Relaxed structures: CaSiF6

One point defect at a time was put into CaSiF6: Si vacancy; Ca vacancy. The perfect cell has 32 atoms. Its lattice was held, and the atoms relaxed.

CaSiF6 (Fm-3m), relaxed in LDA (CP2K):
{"group": "Fm-3m", "cell": {"a": 7.79}, "sites": [["Ca", "4a", 0, 0, 0], ["F", "24e", 0, 0, 0.2838], ["Si", "4b", 0, 0, 0.5]]}

A neutral Si vacancy in CaSiF6 (Fm-3m), 32-atom cell, spin-polarized, relaxed in r2SCAN (our DFT code):
{"group": "Pm-3m", "cell": {"a": 7.867}, "sites": [["Ca", "1a", 0, 0, 0], ["Ca", "3c", 0, 0.5, 0.5], ["F", "6e", 0, 0, 0.2852], ["F", "6f", 0.2882, 0.5, 0.5], ["F", "12h", 0, 0.2149, 0.5], ["Si", "3d", 0, 0, 0.5]]}

A neutral Si vacancy in CaSiF6 (Fm-3m), 32-atom cell, spin-polarized, relaxed in PBEsol (our DFT code):
{"group": "Pm-3m", "cell": {"a": 7.868}, "sites": [["Ca", "1a", 0, 0, 0], ["Ca", "3c", 0, 0.5, 0.5], ["F", "6e", 0, 0, 0.2843], ["F", "6f", 0.2871, 0.5, 0.5], ["F", "12h", 0, 0.2158, 0.5], ["Si", "3d", 0, 0, 0.5]]}

A neutral Si vacancy in CaSiF6 (Fm-3m), 32-atom cell, spin-polarized, relaxed in LDA (CP2K):
{"group": "Pm-3m", "cell": {"a": 7.79}, "sites": [["Ca", "1a", 0, 0, 0], ["Ca", "3c", 0, 0.5, 0.5], ["F", "6e", 0, 0, 0.2838], ["F", "6f", 0.2901, 0.5, 0.5], ["F", "12h", 0, 0.2162, 0.5], ["Si", "3d", 0, 0, 0.5]]}

A neutral Ca vacancy in CaSiF6 (Fm-3m), 32-atom cell, spin-polarized, relaxed in r2SCAN (our DFT code):
{"group": "Pm-3m", "cell": {"a": 7.867}, "sites": [["Ca", "3c", 0, 0.5, 0.5], ["F", "6e", 0, 0, 0.2891], ["F", "6f", 0.2851, 0.5, 0.5], ["F", "12h", 0, 0.2156, 0.5], ["Si", "1b", 0.5, 0.5, 0.5], ["Si", "3d", 0, 0, 0.5]]}

A neutral Ca vacancy in CaSiF6 (Fm-3m), 32-atom cell, spin-polarized, relaxed in PBEsol (our DFT code):
{"group": "Pm-3m", "cell": {"a": 7.868}, "sites": [["Ca", "3c", 0, 0.5, 0.5], ["F", "6e", 0, 0, 0.2887], ["F", "6f", 0.2842, 0.5, 0.5], ["F", "12h", 0, 0.2167, 0.5], ["Si", "1b", 0.5, 0.5, 0.5], ["Si", "3d", 0, 0, 0.5]]}

A neutral Ca vacancy in CaSiF6 (Fm-3m), 32-atom cell, spin-polarized, relaxed in LDA (CP2K):
{"group": "Pm-3m", "cell": {"a": 7.79}, "sites": [["Ca", "3c", 0, 0.5, 0.5], ["F", "6e", 0, 0, 0.2876], ["F", "6f", 0.2837, 0.5, 0.5], ["F", "12h", 0, 0.2171, 0.5], ["Si", "1b", 0.5, 0.5, 0.5], ["Si", "3d", 0, 0, 0.5]]}
